Relaxed point defects in Ca2As7I (P213)

Each is one defect in a periodic cell, named by the atoms that it adds and removes. Nearby atoms may have rearranged, and its site needn't be the most stable one. Unless it was free, the lattice is the bulk crystal's, which may come from another functional.

One interstitial H atom (As56Ca16HI8, charge +1), loosely relaxed in r2SCAN:
81
Lattice="10.138 10.138 0 10.138 0 -10.138 0 10.138 -10.138" pbc="T T T"
Ca 11.334 10.934 -19.399
As 9.426 9.205 -17.569
Ca 14.064 13.461 -16.889
As 12.438 10.897 -16.289
Ca 19.257 16.276 -16.276
As 16.263 17.515 -15.952
As 10.348 10.006 -15.484
As 15.483 15.425 -15.032
As 11.13 7.927 -14.554
I 10.999 14.286 -14.222
As 17.568 14.501 -14.245
Ca 14.195 19.213 -14.228
As 7.422 8.217 -14.129
Ca 14.117 9.147 -14.143
Ca 8.607 11.773 -13.613
As 14.108 12.467 -13.31
As 14.532 16.211 -12.971
As 8.248 6.178 -12.925
As 5.822 11.092 -12.521
As 15.922 11.161 -12.464
As 12.077 11.258 -12.457
As 6.198 7.376 -12.106
Ca 11.587 6.753 -11.829
Ca 11.772 16.674 -11.761
As 2.863 9.318 -11.275
As 12.919 13.296 -11.273
Ca 6.085 14.137 -11.172
Ca 16.271 14.208 -11.214
I 9.236 9.125 -11.1
As 12.905 9.458 -11.118
As 9.172 2.79 -10.794
As 9.145 12.893 -10.847
As 4.926 10.256 -10.445
As 15.01 10.369 -10.369
As 9.871 4.961 -9.987
As 9.929 14.98 -9.931
As 4.129 12.308 -9.486
As 14.241 12.467 -9.462
I 4.102 6.026 -9.164
As 7.836 15.9 -9.158
As 7.844 5.879 -9.095
Ca 11.178 11.183 -9.082
As 7.829 1.993 -8.963
I 14.219 5.883 -9.028
As 7.844 12.049 -9.039
Ca 16.814 8.546 -8.599
Ca 6.634 8.647 -8.456
As 1.073 7.836 -8.241
As 11.205 7.786 -8.167
As 10.906 3.78 -8.125
As 7.004 4.052 -7.818
As 7.027 14.087 -7.833
As 10.869 14.209 -7.844
As 13.236 8.993 -7.363
As 3.139 9.055 -7.416
As 9.423 9.154 -7.346
H 11.203 4.9 -7.151
As 9.064 12.895 -7.004
As 9 2.835 -6.934
Ca 3.528 3.473 -6.678
As 2.292 7.04 -6.207
I 6.02 1.021 -6.099
As 12.408 6.984 -6.101
As 12.436 10.851 -6.092
I 6.055 11.087 -6.055
Ca 8.953 6.263 -5.938
As 5.99 7.403 -5.723
As 10.347 9.972 -5.273
As 5.205 5.31 -4.804
As 11.098 7.882 -4.319
I 1.017 4.154 -4.04
As 7.29 4.377 -4.023
As 7.311 8.24 -3.911
Ca 8.599 11.743 -3.42
As 4.004 2.295 -3.169
As 4.285 6.1 -2.721
As 8.142 6.182 -2.707
As 1.995 1.041 -2.367
As 6.11 7.387 -1.882
As 2.799 3.066 -1.114
I 9.12 9.236 -0.988

One interstitial H atom (As56Ca16HI8, charge -1), relaxed in r2SCAN:
81
Lattice="10.138 10.138 0 10.138 0 -10.138 0 10.138 -10.138" pbc="T T T"
Ca 11.235 11.063 -19.239
As 9.386 9.083 -17.477
Ca 13.647 13.551 -16.726
As 12.391 10.83 -16.184
Ca 19.213 16.206 -16.231
As 16.205 17.393 -15.814
As 10.309 9.907 -15.395
As 15.392 15.33 -14.903
As 11.09 7.826 -14.447
Ca 14.153 9.064 -14.219
I 11.185 14.315 -14.245
As 17.513 14.405 -14.164
Ca 14.229 19.251 -14.202
As 7.388 8.122 -14.038
Ca 8.578 11.684 -13.533
As 14.093 12.424 -13.302
As 8.195 6.08 -12.834
As 14.463 16.157 -12.835
As 15.878 11.035 -12.509
As 5.834 11.097 -12.368
As 12.066 11.241 -12.437
As 6.16 7.298 -12.01
Ca 11.547 16.86 -11.977
Ca 11.752 6.603 -11.624
Ca 16.266 14.036 -11.261
As 12.888 9.403 -11.173
As 12.932 13.267 -11.242
I 9.119 9.144 -11.144
As 2.837 9.399 -11.149
Ca 6.12 14.169 -11.133
As 9.116 2.542 -10.852
As 9.168 12.939 -10.823
As 14.984 10.308 -10.394
As 4.913 10.291 -10.296
As 9.901 4.651 -10.011
As 9.936 15.052 -9.956
As 14.304 12.443 -9.457
I 14.295 6.089 -9.257
As 4.123 12.363 -9.329
As 7.793 5.578 -9.25
As 7.853 16.02 -9.163
As 7.832 1.782 -8.974
I 4.166 5.984 -8.982
Ca 11.443 11.179 -9.019
As 7.823 12.144 -9.027
Ca 6.794 8.415 -8.673
As 11.003 7.616 -8.308
As 1.083 7.79 -8.16
Ca 16.485 8.741 -8.204
H 9.989 6.464 -8.062
As 10.905 3.882 -7.944
As 7.003 14.211 -7.852
As 10.862 14.218 -7.887
As 7.032 3.838 -7.803
As 9.513 9.414 -7.577
As 13.467 9.309 -7.479
As 3.114 9.03 -7.347
As 9.097 2.674 -6.986
As 9.035 12.969 -7.012
Ca 3.431 3.664 -6.681
As 12.53 7.196 -6.465
As 2.284 6.995 -6.111
Ca 9.103 5.994 -6.05
I 6.022 11.202 -6.001
As 6.157 7.366 -5.85
As 12.674 10.946 -5.915
I 6.27 0.977 -5.806
As 10.453 10.029 -5.411
As 5.327 5.308 -4.882
As 11.188 7.883 -4.59
I 1.04 4.148 -4.023
As 7.37 4.329 -4.038
As 7.465 8.202 -4.04
Ca 8.503 11.513 -3.53
As 4.053 2.335 -3.042
As 4.407 6.14 -2.818
As 8.25 6.162 -2.788
As 2.02 1.126 -2.277
As 6.242 7.424 -1.989
I 9.344 9.074 -1.106
As 2.842 3.122 -0.988

One interstitial H atom (As56Ca16HI8, atomic moments summing to 0.5 μB), loosely relaxed in r2SCAN:
81
Lattice="10.138 10.138 0 10.138 0 -10.138 0 10.138 -10.138" pbc="T T T"
Ca 11.187 11.131 -19.262
H 18.72 18.955 -18.955
As 9.262 9.064 -17.523
Ca 13.792 13.612 -16.895
As 12.481 10.908 -16.276
Ca 19.161 16.219 -16.257
As 16.186 17.408 -15.811
As 10.534 10.111 -15.187
As 15.41 15.325 -14.901
As 11.079 7.885 -14.537
Ca 14.097 9.1 -14.191
As 17.523 14.416 -14.156
Ca 14.198 19.214 -14.153
I 11.059 14.273 -14.127
As 7.393 8.142 -14.046
Ca 8.666 11.864 -13.595
As 14.04 12.416 -13.261
As 8.218 6.1 -12.85
As 14.498 16.137 -12.823
As 5.877 11.098 -12.496
As 15.844 11.057 -12.466
As 12.002 11.255 -12.392
As 6.181 7.311 -12.011
Ca 11.632 6.626 -11.821
Ca 11.674 16.817 -11.752
As 2.843 9.431 -11.182
As 12.92 13.268 -11.187
Ca 6.117 14.164 -11.229
I 9.158 9.089 -11.068
As 12.825 9.407 -11.117
Ca 16.299 14.097 -11.147
As 9.19 2.734 -10.857
As 9.116 12.919 -10.821
As 4.946 10.307 -10.406
As 14.948 10.284 -10.365
As 9.967 4.824 -9.92
As 9.907 15.008 -9.916
As 4.137 12.375 -9.464
As 14.267 12.399 -9.418
As 7.793 15.905 -9.154
As 7.883 1.874 -9.051
As 7.879 5.729 -9.116
I 4.105 5.969 -9.061
I 14.255 5.974 -9.124
Ca 11.192 11.217 -9.088
As 7.833 12.052 -9.011
Ca 6.743 8.507 -8.631
Ca 16.412 8.416 -8.381
As 1.008 7.834 -8.268
As 11.269 7.803 -8.222
As 7.054 3.902 -7.817
As 10.907 4.018 -7.847
As 6.996 14.086 -7.828
As 10.859 14.219 -7.838
As 3.076 9.045 -7.451
As 13.282 9.011 -7.377
As 9.474 9.157 -7.405
As 9.097 2.706 -7.004
As 9.056 12.909 -6.986
Ca 3.536 3.486 -6.689
As 2.237 7.036 -6.237
As 12.457 6.97 -6.177
I 6.067 0.885 -6.096
Ca 9.119 6.113 -6.126
As 12.475 10.84 -6.075
I 6.066 11.146 -6.012
As 6.023 7.409 -5.831
As 10.382 9.93 -5.305
As 5.249 5.328 -4.882
As 11.162 7.841 -4.377
I 1.062 4.209 -4.081
As 7.34 4.391 -4.122
As 7.369 8.233 -4.038
Ca 8.479 11.561 -3.472
As 4.077 2.313 -3.168
As 4.345 6.151 -2.8
As 8.204 6.198 -2.82
As 2.033 1.122 -2.364
As 6.19 7.423 -1.975
I 9.386 9.211 -1.321
As 2.855 3.13 -1.128
